Relaxed structures from a DFT study of interstitial F at the 30° Shockley partial in Ge (Fd-3m)

They can include metastable forms and reference structures, such as a clean host or a free molecule. Learned potentials proposed many of the starting structures, and made any amorphous part.

The defect in the perfect supercell (FGe576), relaxed in r2SCAN:
577
Lattice="20.8635 -19.6703 0 20.8635 19.6703 0 0 0 16.0607" pbc="T T T"
Ge 20.865 -17.207 0.001
Ge 23.183 -16.391 0.002
Ge 16.232 -13.912 0.002
Ge 23.182 -13.932 0
Ge 18.551 -13.101 0.001
Ge 25.5 -13.116 0.002
Ge 25.499 -10.656 0
Ge 11.59 -10.644 0
Ge 18.549 -10.646 0
Ge 13.909 -9.829 0.001
Ge 20.867 -9.831 0
Ge 27.819 -9.838 0.003
Ge 13.909 -7.373 0
Ge 20.867 -7.375 -0.001
Ge 9.27 -6.555 0.001
Ge 16.228 -6.556 0
Ge 23.184 -6.554 -0.001
Ge 30.146 -6.555 0.014
Ge 9.27 -4.099 0
Ge 16.229 -4.1 0
Ge 23.182 -4.097 -0.001
Ge 37.068 -4.092 -0.001
Ge 4.632 -3.28 0
Ge 11.589 -3.282 0.001
Ge 18.547 -3.282 0
Ge 25.498 -3.274 0.001
Ge 4.633 -0.823 0
Ge 11.59 -0.826 0
Ge 18.548 -0.826 0
Ge 25.499 -0.816 0
Ge 39.41 -0.814 0.002
Ge 32.431 -0.689 0.042
Ge 0.002 0.003 0.002
Ge 6.951 -0.008 0.001
Ge 13.909 -0.011 0.001
Ge 20.864 -0.002 0.001
Ge 27.814 0.011 0.003
Ge 34.78 0.051 0.012
Ge 6.949 2.448 0.001
Ge 13.911 2.445 0.002
Ge 20.865 2.455 0.001
Ge 27.817 2.469 0.001
Ge 34.777 2.502 0.006
Ge 9.268 3.258 0.002
Ge 16.231 3.258 0.002
Ge 23.181 3.279 0.001
Ge 30.13 3.3 0.004
Ge 37.099 3.305 0.004
Ge 9.265 5.712 0.003
Ge 16.235 5.712 0.004
Ge 23.182 5.737 0.001
Ge 30.134 5.755 0.001
Ge 11.585 6.515 0.005
Ge 18.547 6.545 0.003
Ge 25.498 6.56 0.001
Ge 32.453 6.57 0.001
Ge 11.585 8.967 0.013
Ge 18.549 9.004 0.004
Ge 25.499 9.018 0.001
Ge 20.863 9.832 0.001
Ge 27.815 9.841 0.001
Ge 20.862 12.29 0.001
Ge 27.815 12.297 0
Ge 23.179 13.113 0.001
Ge 23.177 15.571 -0.001
Ge 32.399 -3.127 0.079
Ge 13.938 9.679 0.052
Ge 13.961 12.108 0.09
Ge 19.707 -16.385 2.009
Ge 19.706 -13.927 2.007
Ge 26.657 -13.939 2.008
Ge 15.07 -13.099 2.01
Ge 22.024 -13.111 2.008
Ge 22.024 -10.654 2.007
Ge 28.974 -10.666 2.008
Ge 15.07 -10.644 2.009
Ge 10.43 -9.828 2.009
Ge 17.389 -9.829 2.008
Ge 24.341 -9.835 2.008
Ge 10.43 -7.372 2.008
Ge 17.389 -7.373 2.007
Ge 24.343 -7.377 2.005
Ge 31.292 -7.396 2.014
Ge 12.749 -6.556 2.008
Ge 19.707 -6.557 2.007
Ge 26.661 -6.555 2.007
Ge 33.601 -6.571 1.99
Ge 5.791 -4.098 2.007
Ge 12.75 -4.099 2.008
Ge 19.707 -4.101 2.007
Ge 26.66 -4.096 2.005
Ge 33.627 -4.095 1.987
Ge 8.11 -3.281 2.008
Ge 15.068 -3.283 2.008
Ge 22.024 -3.278 2.008
Ge 28.979 -3.273 2.007
Ge 35.933 -3.259 2.011
Ge 1.159 -0.819 2.009
Ge 8.111 -0.825 2.008
Ge 15.07 -0.827 2.008
Ge 22.024 -0.82 2.007
Ge 28.975 -0.81 2.009
Ge 35.934 -0.8 2.009
Ge 3.477 -0.001 2.009
Ge 10.43 -0.01 2.009
Ge 17.389 -0.01 2.009
Ge 24.34 0.003 2.009
Ge 38.253 0.012 2.009
Ge 10.43 2.445 2.01
Ge 17.391 2.445 2.01
Ge 3.476 2.457 2.008
Ge 24.341 2.461 2.008
Ge 31.286 2.512 2.026
Ge 38.253 2.47 2.008
Ge 5.794 3.273 2.009
Ge 12.749 3.257 2.011
Ge 19.706 3.272 2.01
Ge 26.657 3.285 2.01
Ge 33.612 3.306 2.016
Ge 12.752 5.712 2.015
Ge 19.707 5.73 2.01
Ge 26.658 5.743 2.009
Ge 33.614 5.759 2.011
Ge 8.111 6.546 2.009
Ge 15.082 6.494 2.031
Ge 22.022 6.555 2.009
Ge 28.973 6.568 2.011
Ge 22.023 9.013 2.009
Ge 28.975 9.024 2.009
Ge 10.43 9.815 2.012
Ge 17.389 9.827 2.01
Ge 24.339 9.836 2.009
Ge 17.378 12.293 2.002
Ge 24.338 12.294 2.008
Ge 19.699 13.113 2.005
Ge 26.655 13.116 2.008
Ge 19.698 15.572 2.005
Ge 22.017 16.393 2.006
Ge 31.271 0.068 2.052
Ge 15.099 8.935 2.059
Ge 20.864 -17.209 4.015
Ge 23.182 -16.391 4.016
Ge 16.228 -13.925 4.015
Ge 23.182 -13.934 4.015
Ge 18.547 -13.109 4.016
Ge 25.499 -13.116 4.016
Ge 18.547 -10.651 4.015
Ge 25.499 -10.658 4.014
Ge 11.59 -10.643 4.017
Ge 13.909 -9.828 4.017
Ge 20.865 -9.834 4.015
Ge 27.817 -9.84 4.016
Ge 13.909 -7.372 4.016
Ge 20.866 -7.377 4.013
Ge 27.817 -7.382 4.013
Ge 9.269 -6.554 4.016
Ge 16.228 -6.556 4.016
Ge 23.184 -6.557 4.014
Ge 30.133 -6.559 4.016
Ge 9.27 -4.098 4.015
Ge 16.229 -4.1 4.015
Ge 23.184 -4.099 4.013
Ge 30.138 -4.101 4.011
Ge 37.091 -4.096 4.014
Ge 4.632 -3.278 4.015
Ge 11.589 -3.282 4.016
Ge 18.548 -3.284 4.015
Ge 25.501 -3.276 4.015
Ge 32.454 -3.281 4.002
Ge 4.635 -0.821 4.015
Ge 11.591 -0.826 4.016
Ge 18.549 -0.829 4.015
Ge 25.499 -0.818 4.016
Ge 32.457 -0.815 4.016
Ge 39.409 -0.815 4.015
Ge 0 0.004 4.016
Ge 6.953 -0.003 4.016
Ge 13.909 -0.011 4.017
Ge 20.865 -0.002 4.016
Ge 27.814 0.006 4.018
Ge 34.771 0.014 4.017
Ge 13.912 2.444 4.019
Ge 6.953 2.454 4.016
Ge 20.866 2.455 4.016
Ge 27.817 2.466 4.016
Ge 34.773 2.472 4.016
Ge 16.234 3.25 4.026
Ge 9.272 3.27 4.016
Ge 23.181 3.279 4.016
Ge 30.125 3.308 4.032
Ge 37.092 3.288 4.016
Ge 9.272 5.728 4.016
Ge 16.241 5.701 4.035
Ge 23.182 5.737 4.016
Ge 30.131 5.761 4.023
Ge 11.591 6.543 4.018
Ge 18.547 6.55 4.018
Ge 25.498 6.561 4.017
Ge 32.452 6.572 4.019
Ge 11.593 9.001 4.018
Ge 18.549 9.011 4.018
Ge 25.498 9.018 4.016
Ge 13.908 9.824 4.018
Ge 20.865 9.834 4.018
Ge 27.814 9.842 4.016
Ge 13.909 12.291 4.005
Ge 20.859 12.293 4.014
Ge 27.814 12.299 4.016
Ge 16.224 13.115 4.012
Ge 23.176 13.115 4.015
Ge 23.177 15.573 4.013
Ge 18.544 16.397 4.014
Ge 19.705 -16.388 6.023
Ge 19.705 -13.93 6.022
Ge 26.658 -13.937 6.022
Ge 15.068 -13.106 6.023
Ge 22.023 -13.113 6.023
Ge 22.023 -10.655 6.022
Ge 28.977 -10.662 6.022
Ge 15.069 -10.649 6.022
Ge 10.428 -9.826 6.024
Ge 17.387 -9.833 6.023
Ge 24.341 -9.837 6.022
Ge 10.43 -7.371 6.023
Ge 17.388 -7.376 6.022
Ge 24.341 -7.379 6.021
Ge 31.296 -7.385 6.019
Ge 12.749 -6.555 6.023
Ge 19.707 -6.558 6.022
Ge 26.658 -6.558 6.021
Ge 33.611 -6.56 6.017
Ge 5.791 -4.097 6.022
Ge 12.749 -4.099 6.023
Ge 19.708 -4.102 6.022
Ge 26.661 -4.1 6.02
Ge 33.616 -4.099 6.014
Ge 8.11 -3.279 6.023
Ge 15.068 -3.284 6.023
Ge 22.025 -3.28 6.022
Ge 28.977 -3.276 6.02
Ge 35.929 -3.271 6.019
Ge 1.158 -0.818 6.022
Ge 8.112 -0.822 6.023
Ge 15.07 -0.829 6.023
Ge 22.024 -0.822 6.023
Ge 28.978 -0.817 6.022
Ge 35.933 -0.812 6.021
Ge 3.476 0.001 6.023
Ge 10.431 -0.006 6.023
Ge 17.391 -0.018 6.025
Ge 24.34 0.002 6.024
Ge 31.295 0.004 6.024
Ge 38.25 0.007 6.023
Ge 17.396 2.435 6.027
Ge 3.477 2.458 6.022
Ge 10.432 2.451 6.023
Ge 24.34 2.46 6.023
Ge 31.296 2.466 6.023
Ge 38.25 2.465 6.022
Ge 5.795 3.276 6.023
Ge 12.751 3.267 6.024
Ge 19.706 3.274 6.024
Ge 26.656 3.283 6.024
Ge 33.612 3.291 6.023
Ge 12.752 5.724 6.024
Ge 19.708 5.734 6.025
Ge 26.657 5.742 6.024
Ge 33.613 5.748 6.022
Ge 15.069 6.545 6.025
Ge 8.113 6.55 6.023
Ge 22.023 6.556 6.025
Ge 28.97 6.576 6.027
Ge 15.07 9.007 6.025
Ge 22.024 9.015 6.024
Ge 28.973 9.03 6.025
Ge 10.431 9.827 6.022
Ge 17.386 9.833 6.024
Ge 24.339 9.838 6.024
Ge 17.385 12.292 6.021
Ge 24.336 12.296 6.023
Ge 19.701 13.115 6.022
Ge 26.653 13.117 6.023
Ge 19.703 15.574 6.021
Ge 22.02 16.395 6.022
Ge 20.864 -17.208 8.029
Ge 23.182 -16.391 8.03
Ge 16.228 -13.925 8.029
Ge 23.182 -13.934 8.029
Ge 18.546 -13.109 8.03
Ge 25.499 -13.116 8.03
Ge 18.547 -10.652 8.029
Ge 25.499 -10.658 8.029
Ge 11.59 -10.645 8.029
Ge 13.909 -9.829 8.03
Ge 20.865 -9.835 8.03
Ge 27.817 -9.84 8.029
Ge 13.909 -7.373 8.03
Ge 20.866 -7.378 8.029
Ge 27.815 -7.382 8.027
Ge 9.269 -6.553 8.031
Ge 16.228 -6.557 8.03
Ge 23.183 -6.557 8.029
Ge 30.131 -6.56 8.023
Ge 9.27 -4.098 8.03
Ge 16.229 -4.101 8.03
Ge 23.184 -4.1 8.029
Ge 30.136 -4.101 8.027
Ge 37.093 -4.095 8.022
Ge 4.632 -3.277 8.031
Ge 11.589 -3.281 8.03
Ge 18.548 -3.286 8.031
Ge 25.501 -3.277 8.028
Ge 32.452 -3.277 8.024
Ge 4.635 -0.82 8.03
Ge 11.591 -0.825 8.03
Ge 18.55 -0.831 8.032
Ge 25.5 -0.819 8.029
Ge 32.457 -0.813 8.03
Ge 39.41 -0.814 8.029
Ge 0.001 0.004 8.03
Ge 6.953 -0.003 8.03
Ge 13.909 -0.01 8.03
Ge 20.864 -0.003 8.031
Ge 27.817 0.004 8.029
Ge 34.771 0.013 8.027
Ge 13.912 2.446 8.029
Ge 6.954 2.454 8.03
Ge 20.866 2.455 8.031
Ge 27.817 2.464 8.029
Ge 34.773 2.472 8.028
Ge 9.272 3.271 8.03
Ge 16.232 3.258 8.027
Ge 23.181 3.279 8.031
Ge 30.13 3.296 8.023
Ge 37.091 3.287 8.03
Ge 9.272 5.728 8.029
Ge 16.236 5.713 8.021
Ge 23.182 5.737 8.031
Ge 30.133 5.753 8.027
Ge 11.591 6.544 8.03
Ge 18.546 6.553 8.032
Ge 25.498 6.561 8.031
Ge 32.452 6.57 8.028
Ge 11.592 9.002 8.027
Ge 18.547 9.013 8.031
Ge 25.498 9.019 8.031
Ge 13.909 9.824 8.032
Ge 20.863 9.835 8.031
Ge 27.813 9.844 8.033
Ge 13.912 12.287 8.024
Ge 20.859 12.294 8.03
Ge 27.814 12.3 8.031
Ge 16.225 13.117 8.03
Ge 23.177 13.115 8.032
Ge 23.178 15.573 8.03
Ge 18.546 16.398 8.029
Ge 19.707 -16.385 10.037
Ge 19.706 -13.928 10.037
Ge 26.657 -13.939 10.036
Ge 15.069 -13.101 10.036
Ge 22.024 -13.111 10.037
Ge 22.024 -10.654 10.037
Ge 28.973 -10.666 10.035
Ge 15.069 -10.646 10.037
Ge 10.43 -9.828 10.038
Ge 17.388 -9.83 10.037
Ge 24.341 -9.836 10.037
Ge 10.43 -7.372 10.037
Ge 17.388 -7.374 10.037
Ge 24.341 -7.378 10.037
Ge 31.289 -7.395 10.024
Ge 12.749 -6.556 10.038
Ge 19.707 -6.558 10.038
Ge 26.659 -6.558 10.035
Ge 33.597 -6.565 10.029
Ge 5.791 -4.097 10.038
Ge 12.749 -4.099 10.037
Ge 19.708 -4.102 10.038
Ge 26.658 -4.098 10.036
Ge 33.631 -4.099 10.026
Ge 8.11 -3.28 10.038
Ge 15.068 -3.283 10.038
Ge 22.024 -3.279 10.037
Ge 28.975 -3.276 10.033
Ge 35.937 -3.259 10.026
Ge 1.16 -0.818 10.036
Ge 8.111 -0.824 10.037
Ge 15.07 -0.827 10.037
Ge 22.024 -0.821 10.037
Ge 28.976 -0.814 10.037
Ge 35.935 -0.8 10.033
Ge 3.477 0 10.038
Ge 10.43 -0.009 10.038
Ge 17.389 -0.01 10.037
Ge 24.341 0.002 10.037
Ge 31.282 0.041 10.016
Ge 38.254 0.012 10.037
Ge 10.431 2.447 10.036
Ge 17.391 2.446 10.036
Ge 3.477 2.458 10.037
Ge 24.341 2.46 10.037
Ge 31.291 2.493 10.03
Ge 38.252 2.47 10.036
Ge 5.795 3.274 10.038
Ge 12.75 3.261 10.037
Ge 19.705 3.273 10.038
Ge 26.657 3.284 10.037
Ge 33.612 3.302 10.032
Ge 12.752 5.716 10.033
Ge 19.707 5.731 10.037
Ge 26.658 5.742 10.037
Ge 33.613 5.756 10.034
Ge 8.112 6.546 10.037
Ge 15.076 6.514 10.028
Ge 22.022 6.556 10.039
Ge 28.974 6.568 10.036
Ge 15.089 8.962 10.01
Ge 22.022 9.014 10.038
Ge 28.975 9.024 10.037
Ge 10.429 9.816 10.034
Ge 17.387 9.832 10.04
Ge 24.338 9.837 10.039
Ge 17.38 12.297 10.04
Ge 24.337 12.294 10.038
Ge 19.7 13.115 10.04
Ge 26.654 13.117 10.039
Ge 19.701 15.575 10.037
Ge 22.02 16.395 10.039
Ge 20.866 -17.206 12.044
Ge 23.183 -16.391 12.044
Ge 16.23 -13.916 12.043
Ge 23.182 -13.932 12.044
Ge 18.55 -13.103 12.045
Ge 25.5 -13.117 12.044
Ge 25.498 -10.658 12.044
Ge 11.59 -10.644 12.045
Ge 18.548 -10.647 12.044
Ge 13.909 -9.829 12.045
Ge 20.867 -9.832 12.045
Ge 27.817 -9.843 12.044
Ge 13.909 -7.373 12.045
Ge 20.867 -7.375 12.045
Ge 27.815 -7.381 12.044
Ge 9.27 -6.555 12.046
Ge 16.228 -6.556 12.045
Ge 23.184 -6.555 12.045
Ge 30.136 -6.563 12.027
Ge 9.27 -4.099 12.045
Ge 16.229 -4.1 12.045
Ge 23.182 -4.098 12.044
Ge 37.079 -4.083 12.035
Ge 4.632 -3.279 12.046
Ge 11.589 -3.282 12.046
Ge 18.547 -3.282 12.045
Ge 25.498 -3.274 12.043
Ge 32.409 -3.205 11.968
Ge 4.633 -0.822 12.045
Ge 11.59 -0.826 12.045
Ge 18.548 -0.826 12.045
Ge 25.499 -0.816 12.045
Ge 39.412 -0.809 12.043
Ge 32.444 -0.743 12.027
Ge 0.004 0.004 12.044
Ge 6.951 -0.006 12.046
Ge 13.909 -0.01 12.046
Ge 20.864 -0.002 12.045
Ge 27.814 0.01 12.043
Ge 34.78 0.042 12.036
Ge 6.95 2.45 12.045
Ge 13.911 2.445 12.045
Ge 20.865 2.455 12.045
Ge 27.817 2.469 12.044
Ge 34.774 2.495 12.04
Ge 9.27 3.262 12.045
Ge 16.231 3.257 12.045
Ge 23.181 3.279 12.046
Ge 30.13 3.3 12.042
Ge 37.097 3.3 12.043
Ge 9.267 5.717 12.043
Ge 16.235 5.711 12.041
Ge 23.182 5.737 12.046
Ge 30.134 5.755 12.044
Ge 11.589 6.523 12.043
Ge 18.547 6.547 12.045
Ge 25.498 6.56 12.046
Ge 32.453 6.57 12.044
Ge 11.586 8.976 12.035
Ge 18.548 9.005 12.044
Ge 25.498 9.018 12.046
Ge 13.926 9.738 12.018
Ge 20.863 9.832 12.047
Ge 27.815 9.841 12.046
Ge 13.949 12.191 11.965
Ge 20.862 12.29 12.044
Ge 27.815 12.297 12.045
Ge 23.178 13.114 12.046
Ge 23.177 15.571 12.045
Ge 18.542 16.397 12.047
Ge 30.119 -4.098 12.053
Ge 16.229 13.116 12.062
Ge 31.206 -7.472 14.049
Ge 36.028 -3.12 14.046
Ge 19.726 -16.362 14.053
Ge 26.646 -13.952 14.053
Ge 19.716 -13.91 14.053
Ge 15.07 -13.101 14.053
Ge 22.033 -13.102 14.053
Ge 28.944 -10.702 14.054
Ge 15.07 -10.645 14.053
Ge 22.028 -10.647 14.052
Ge 10.43 -9.828 14.053
Ge 17.389 -9.83 14.053
Ge 24.345 -9.831 14.053
Ge 10.43 -7.372 14.053
Ge 17.388 -7.373 14.052
Ge 24.344 -7.374 14.052
Ge 33.619 -7.199 14.066
Ge 12.749 -6.556 14.053
Ge 19.707 -6.556 14.053
Ge 26.661 -6.553 14.052
Ge 5.792 -4.099 14.053
Ge 12.75 -4.099 14.053
Ge 19.707 -4.1 14.052
Ge 26.653 -4.095 14.051
Ge 33.62 -3.457 14.06
Ge 8.11 -3.281 14.054
Ge 15.068 -3.283 14.053
Ge 22.023 -3.278 14.053
Ge 28.965 -3.26 14.052
Ge 1.156 -0.821 14.053
Ge 8.111 -0.825 14.053
Ge 15.07 -0.827 14.053
Ge 22.024 -0.82 14.053
Ge 28.973 -0.801 14.052
Ge 35.985 -0.684 14.053
Ge 3.474 -0.004 14.054
Ge 10.43 -0.01 14.054
Ge 17.389 -0.011 14.054
Ge 24.34 0.003 14.053
Ge 31.282 0.042 14.054
Ge 38.302 0.071 14.055
Ge 10.43 2.446 14.053
Ge 17.391 2.445 14.053
Ge 3.471 2.452 14.053
Ge 24.341 2.461 14.053
Ge 31.291 2.495 14.051
Ge 38.274 2.514 14.054
Ge 5.789 3.264 14.054
Ge 12.749 3.259 14.054
Ge 19.705 3.273 14.054
Ge 26.657 3.285 14.053
Ge 33.614 3.302 14.053
Ge 12.75 5.713 14.053
Ge 19.707 5.73 14.054
Ge 26.658 5.743 14.053
Ge 33.614 5.757 14.053
Ge 8.101 6.519 14.054
Ge 15.074 6.516 14.052
Ge 22.022 6.555 14.054
Ge 28.973 6.569 14.054
Ge 15.082 8.967 14.053
Ge 22.023 9.013 14.054
Ge 28.975 9.024 14.053
Ge 10.402 9.743 14.055
Ge 17.389 9.816 14.055
Ge 24.339 9.836 14.054
Ge 17.393 12.275 14.054
Ge 24.338 12.293 14.053
Ge 19.705 13.112 14.054
Ge 26.655 13.115 14.054
Ge 19.699 15.57 14.053
Ge 22.018 16.392 14.054
F 33.82 -5.328 14.345
Ge 30.133 -4.085 16.046
Ge 16.215 13.102 16.042
Ge 27.821 -7.374 16.058
Ge 18.534 16.39 16.056
